Relaxed structures from a DFT study of the reaction MoO2Cl* → MoO2* + Cl* (further dissociation; following MoO2Cl2 → MoO2Cl* + Cl*; the grafted Mo is bonded to two O of the surface) on bare anatase TiO2(101)

They can include metastable forms and reference structures, such as a clean host or a free molecule. Learned potentials proposed many of the starting structures, and made any amorphous part.

A slab (Cl2MoO98Ti48), relaxed in r2SCAN+rVV10 with the first 36 atoms held:
149
Lattice="11.3252 0 0 0 10.2475 0 0 0 27.5" pbc="T T F"
O 3.773 1.525 6
O 7.548 1.525 6
O 11.323 1.525 6
O 1.886 6.649 6
O 5.661 6.649 6
O 9.436 6.649 6
O 1.886 3.627 6.66
O 5.661 3.627 6.66
O 9.436 3.627 6.66
O 3.773 8.751 6.66
O 7.548 8.751 6.66
O 11.323 8.751 6.66
Ti 3.774 3.12 6.878
Ti 7.549 3.12 6.878
Ti 11.324 3.12 6.878
Ti 1.886 8.243 6.878
Ti 5.661 8.243 6.878
Ti 9.436 8.243 6.878
Ti 3.773 0.345 7.408
Ti 7.548 0.345 7.408
Ti 11.323 0.345 7.408
O 3.773 5.083 7.402
O 7.548 5.083 7.402
O 11.324 5.083 7.402
Ti 1.885 5.469 7.408
Ti 5.66 5.469 7.408
Ti 9.435 5.469 7.408
O 1.886 10.207 7.402
O 5.661 10.207 7.402
O 9.436 10.207 7.402
O 3.774 2.171 8.378
O 7.549 2.171 8.378
O 11.324 2.171 8.378
O 1.886 7.295 8.378
O 5.661 7.295 8.378
O 9.436 7.295 8.378
O 5.66 5.043 9.45
O 1.887 5.039 9.454
O 9.437 5.044 9.45
O 3.773 10.163 9.461
O 7.549 10.164 9.453
O 11.323 10.161 9.467
Ti 3.779 1.665 10.32
Ti 7.549 1.672 10.32
Ti 11.319 1.652 10.319
Ti 1.885 6.796 10.293
Ti 5.662 6.8 10.318
Ti 9.438 6.8 10.318
O 1.886 2.067 10.369
O 5.661 2.071 10.372
O 9.437 2.069 10.373
O 0.002 7.197 10.375
O 3.769 7.197 10.373
O 7.549 7.201 10.367
O 0 3.565 10.937
O 3.773 3.565 10.942
O 7.549 3.566 10.945
Ti 1.882 3.921 11.002
Ti 5.66 3.954 10.991
Ti 9.441 3.951 10.991
O 1.886 8.687 10.955
O 5.659 8.691 10.952
O 9.439 8.69 10.956
Ti 0.001 9.069 11.038
Ti 3.769 9.074 11.014
Ti 7.549 9.077 10.997
O 7.547 0.615 11.842
O 1.88 5.733 11.833
O 5.663 5.743 11.837
O 9.438 5.744 11.839
O 0.01 0.618 11.86
O 3.763 0.62 11.854
O 1.882 3.524 12.986
O 5.645 3.55 12.957
O 9.459 3.548 12.952
O -0.001 8.663 12.999
O 3.771 8.668 12.978
O 7.551 8.668 12.966
Ti 1.883 5.359 13.716
Ti 3.784 0.205 13.817
Ti 7.549 0.212 13.812
Ti 11.314 0.186 13.822
Ti 5.663 5.345 13.802
Ti 9.436 5.346 13.8
O 3.769 5.734 13.841
O 7.548 5.736 13.845
O 1.885 0.603 13.901
O 5.657 0.599 13.863
O 9.441 0.599 13.86
O 0.002 5.726 13.867
O 7.548 2.099 14.394
O 0.001 2.083 14.492
O 3.774 2.081 14.486
Ti 5.662 2.5 14.489
Ti 9.435 2.494 14.482
O 1.885 7.209 14.453
O 5.659 7.215 14.451
O 9.439 7.208 14.471
Ti 3.77 7.602 14.523
Ti 7.549 7.621 14.501
Ti 1.88 2.441 14.559
Ti 0.002 7.591 14.588
O 1.904 4.299 15.314
O 5.657 4.267 15.336
O 9.415 4.261 15.327
O 7.553 9.386 15.348
O 3.769 9.376 15.356
O 11.322 9.38 15.372
O 5.731 2.042 16.428
O 9.37 2.039 16.419
O 7.536 7.151 16.446
O 3.774 7.145 16.467
O 0.016 7.155 16.517
O 1.892 2.126 16.602
Ti 1.884 3.951 17.13
O 11.319 4.316 17.292
Ti 5.657 3.874 17.382
Ti 9.454 3.891 17.357
O 3.772 4.272 17.362
O 7.546 4.267 17.375
Ti 3.819 9.008 17.372
Ti 7.553 8.974 17.41
Ti 11.277 8.973 17.387
O 1.881 9.45 17.413
O 5.677 9.374 17.37
O 9.425 9.367 17.382
Ti 5.683 1.104 17.934
Ti 9.418 1.114 17.932
Ti 7.539 6.203 17.949
Ti 3.79 6.233 18.022
O 3.816 0.626 18.056
O 11.28 0.624 18.071
O 7.553 0.571 18.189
Ti 1.869 0.916 18.181
O 1.91 5.697 18.177
O 5.664 5.706 18.176
O 9.415 5.719 18.157
Ti 11.293 6.214 18.15
O 5.642 2.707 18.797
O 9.485 2.724 18.779
O 7.543 7.814 18.817
O 3.793 7.878 18.807
O 11.303 7.883 18.857
O 1.759 3.01 18.983
O 0.144 5.232 20.037
Mo 1.547 4.229 20.312
Cl 1.915 0.411 20.375
Cl 3.535 5.301 20.732
O 1.243 3.387 21.717

A slab (Cl2MoO98Ti48), relaxed in r2SCAN+rVV10 with the first 36 atoms held:
149
Lattice="11.3252 0 0 0 10.2475 0 0 0 27.5" pbc="T T F"
O 3.773 1.525 6
O 7.548 1.525 6
O 11.323 1.525 6
O 1.886 6.649 6
O 5.661 6.649 6
O 9.436 6.649 6
O 1.886 3.627 6.66
O 5.661 3.627 6.66
O 9.436 3.627 6.66
O 3.773 8.751 6.66
O 7.548 8.751 6.66
O 11.323 8.751 6.66
Ti 3.774 3.12 6.878
Ti 7.549 3.12 6.878
Ti 11.324 3.12 6.878
Ti 1.886 8.243 6.878
Ti 5.661 8.243 6.878
Ti 9.436 8.243 6.878
Ti 3.773 0.345 7.408
Ti 7.548 0.345 7.408
Ti 11.323 0.345 7.408
O 3.773 5.083 7.402
O 7.548 5.083 7.402
O 11.324 5.083 7.402
Ti 1.885 5.469 7.408
Ti 5.66 5.469 7.408
Ti 9.435 5.469 7.408
O 1.886 10.207 7.402
O 5.661 10.207 7.402
O 9.436 10.207 7.402
O 3.774 2.171 8.378
O 7.549 2.171 8.378
O 11.324 2.171 8.378
O 1.886 7.295 8.378
O 5.661 7.295 8.378
O 9.436 7.295 8.378
O 9.439 5.044 9.446
O 7.547 10.164 9.449
O 1.887 5.04 9.464
O 5.66 5.044 9.452
O -0.001 10.162 9.465
O 3.772 10.163 9.468
Ti 3.777 1.638 10.312
Ti 0.006 1.655 10.316
Ti 7.541 1.675 10.318
Ti 1.889 6.783 10.297
Ti 5.655 6.8 10.318
Ti 9.438 6.816 10.299
O 1.888 2.067 10.375
O 5.66 2.069 10.372
O 9.439 2.071 10.365
O 0 7.193 10.378
O 3.768 7.193 10.381
O 7.549 7.198 10.368
O 0.002 3.564 10.941
O 3.774 3.567 10.944
O 7.549 3.565 10.942
O 9.438 8.689 10.947
Ti 1.894 3.92 11.033
Ti 9.443 3.934 10.971
Ti 5.65 3.951 10.994
O 1.883 8.688 10.952
O 5.66 8.69 10.95
Ti 0.008 9.068 11.035
Ti 7.543 9.077 10.992
Ti 3.765 9.059 11.068
O 7.552 0.617 11.837
O 1.886 5.741 11.849
O 5.654 5.745 11.842
O 9.434 5.745 11.83
O 0.011 0.621 11.856
O 3.764 0.624 11.857
O 9.458 3.55 12.949
O 1.89 3.539 13.001
O 5.65 3.555 12.959
O 0.003 8.669 12.993
O 3.763 8.672 12.995
O 7.546 8.674 12.959
Ti 1.891 5.344 13.737
Ti 9.438 5.399 13.722
Ti 0.013 0.191 13.81
Ti 3.782 0.165 13.809
Ti 7.53 0.219 13.802
Ti 5.653 5.348 13.802
O 1.89 0.602 13.903
O 5.658 0.6 13.855
O 9.444 0.606 13.853
O 3.764 5.714 13.899
O 7.549 5.733 13.855
O 11.322 5.735 13.866
O 7.55 2.098 14.393
Ti 9.44 2.459 14.438
O 5.658 7.218 14.432
O 9.432 7.222 14.435
O 0 2.079 14.5
O 3.779 2.094 14.468
Ti 5.646 2.498 14.487
O 1.882 7.214 14.471
Ti 7.534 7.626 14.491
Ti 1.899 2.432 14.61
Ti 0.012 7.594 14.588
Ti 3.765 7.569 14.675
O 1.846 4.294 15.35
O 5.67 4.264 15.345
O 9.432 4.288 15.314
O 7.544 9.396 15.342
O 0.009 9.395 15.366
O 3.788 9.398 15.372
O 5.731 2.036 16.424
O 9.341 2.07 16.439
O 7.518 7.177 16.436
O 3.801 7.181 16.515
O 11.298 7.183 16.501
O 1.95 2.109 16.562
Ti 9.424 4.007 17.149
Ti 1.94 3.949 17.177
O 9.429 9.433 17.328
Ti 5.647 3.886 17.372
O 3.762 4.242 17.407
O 7.561 4.227 17.425
O 11.297 4.241 17.392
Ti 3.827 8.932 17.369
Ti 0.002 8.998 17.364
Ti 7.532 8.978 17.391
O 1.897 9.438 17.401
O 5.695 9.378 17.407
Ti 9.429 1.037 17.873
Ti 5.69 1.12 17.942
Ti 7.523 6.222 17.941
O 9.407 5.746 18.019
O 1.871 5.783 18.015
O 3.832 0.644 18.059
O 11.28 0.628 18.076
O 5.677 5.72 18.103
O 7.583 0.598 18.204
Ti 1.963 0.918 18.195
Ti 0.019 6.252 18.154
Ti 3.755 6.162 18.378
O 5.662 2.717 18.791
O 7.581 7.824 18.805
O 11.307 7.914 18.846
O 9.695 2.762 18.878
O 1.573 2.877 18.916
O 3.785 7.911 18.862
Mo 11.297 3.383 19.703
O 11.263 5.123 19.925
Cl 1.951 0.318 20.355
Cl 3.681 5.279 20.427
O 11.255 2.709 21.23

A slab (Cl2MoO98Ti48), relaxed in r2SCAN+rVV10 with the first 36 atoms held:
149
Lattice="11.3252 0 0 0 10.2475 0 0 0 27.5" pbc="T T F"
O 3.773 1.525 6
O 7.548 1.525 6
O 11.323 1.525 6
O 1.886 6.649 6
O 5.661 6.649 6
O 9.436 6.649 6
O 1.886 3.627 6.66
O 5.661 3.627 6.66
O 9.436 3.627 6.66
O 3.773 8.751 6.66
O 7.548 8.751 6.66
O 11.323 8.751 6.66
Ti 3.774 3.12 6.878
Ti 7.549 3.12 6.878
Ti 11.324 3.12 6.878
Ti 1.886 8.243 6.878
Ti 5.661 8.243 6.878
Ti 9.436 8.243 6.878
Ti 3.773 0.345 7.408
Ti 7.548 0.345 7.408
Ti 11.323 0.345 7.408
O 3.773 5.083 7.402
O 7.548 5.083 7.402
O 11.324 5.083 7.402
Ti 1.885 5.469 7.408
Ti 5.66 5.469 7.408
Ti 9.435 5.469 7.408
O 1.886 10.207 7.402
O 5.661 10.207 7.402
O 9.436 10.207 7.402
O 3.774 2.171 8.378
O 7.549 2.171 8.378
O 11.324 2.171 8.378
O 1.886 7.295 8.378
O 5.661 7.295 8.378
O 9.436 7.295 8.378
O 5.662 5.048 9.447
O 1.887 5.045 9.454
O 9.435 5.047 9.45
O 3.773 10.158 9.471
O 7.549 10.162 9.455
O 11.324 10.157 9.469
Ti 3.779 1.645 10.315
Ti 7.546 1.672 10.321
Ti 11.319 1.661 10.304
Ti 1.892 6.792 10.288
Ti 5.66 6.805 10.316
Ti 9.434 6.804 10.317
O 1.884 2.061 10.375
O 5.661 2.068 10.373
O 9.438 2.067 10.375
O 0.002 7.204 10.368
O 3.769 7.202 10.376
O 7.549 7.204 10.367
O 3.773 3.568 10.925
O 7.55 3.567 10.937
O 11.323 3.564 10.925
Ti 1.89 3.915 11.016
Ti 5.654 3.952 10.988
Ti 9.439 3.953 10.991
O 1.884 8.688 10.971
O 5.661 8.69 10.968
O 9.44 8.69 10.967
Ti 0.005 9.056 11.034
Ti 7.548 9.079 11.005
Ti 3.769 9.066 11.062
O 7.547 0.617 11.843
O 1.876 5.749 11.833
O 5.658 5.75 11.834
O 9.448 5.752 11.839
O 0.004 0.614 11.856
O 3.767 0.622 11.859
O 5.642 3.563 12.944
O 9.457 3.565 12.948
O 1.887 3.547 12.963
O 3.764 8.671 13.014
O 7.559 8.672 12.979
O 11.323 8.66 13.031
Ti 1.896 5.38 13.709
Ti 3.783 0.184 13.818
Ti 7.541 0.221 13.814
Ti 11.312 0.225 13.763
Ti 5.662 5.367 13.793
Ti 9.434 5.369 13.797
O 7.553 5.761 13.836
O 1.883 0.605 13.888
O 5.657 0.6 13.868
O 9.441 0.602 13.866
O 0.002 5.769 13.88
O 3.767 5.756 13.865
O 7.547 2.111 14.373
O 3.775 2.1 14.455
O 11.32 2.095 14.46
Ti 5.652 2.511 14.474
Ti 9.43 2.507 14.473
O 1.881 7.213 14.534
O 5.662 7.224 14.472
O 9.442 7.218 14.521
Ti 7.545 7.634 14.521
Ti 1.889 2.438 14.557
Ti 0.005 7.592 14.624
Ti 3.772 7.596 14.657
O 1.872 4.3 15.272
O 5.679 4.278 15.312
O 9.426 4.276 15.317
O 0.016 9.434 15.382
O 3.762 9.412 15.386
O 7.544 9.405 15.358
O 5.733 2.063 16.416
O 9.346 2.066 16.415
O 1.909 2.14 16.538
O 3.819 7.206 16.542
O 7.526 7.177 16.469
O 11.303 7.278 16.649
Ti 1.983 3.985 17.089
Ti 11.293 9.143 17.249
Ti 9.394 3.904 17.343
O 3.81 4.311 17.279
O 7.541 4.304 17.329
O 11.304 4.341 17.295
Ti 5.665 3.904 17.359
Ti 3.806 9.003 17.392
Ti 7.544 9.012 17.416
O 5.673 9.405 17.403
O 9.429 9.428 17.365
O 1.887 9.5 17.446
Ti 5.679 1.139 17.933
Ti 9.409 1.151 17.938
O 1.906 5.778 17.918
O 11.289 0.713 18.025
Ti 7.542 6.245 17.982
O 3.817 0.679 18.069
Ti 11.318 6.038 18.123
O 7.549 0.604 18.196
Ti 1.92 1.018 18.203
O 5.686 5.724 18.217
O 9.404 5.715 18.176
Ti 3.814 6.241 18.262
O 5.648 2.751 18.78
O 9.44 2.765 18.777
O 7.571 7.859 18.831
O 1.914 3.048 18.892
O 3.79 7.933 18.88
Cl 11.256 8.09 19.437
O 0.354 5.267 19.95
O 3.394 5.362 19.993
Mo 1.893 4.381 20.196
Cl 1.886 0.534 20.391
O 1.886 3.703 21.725
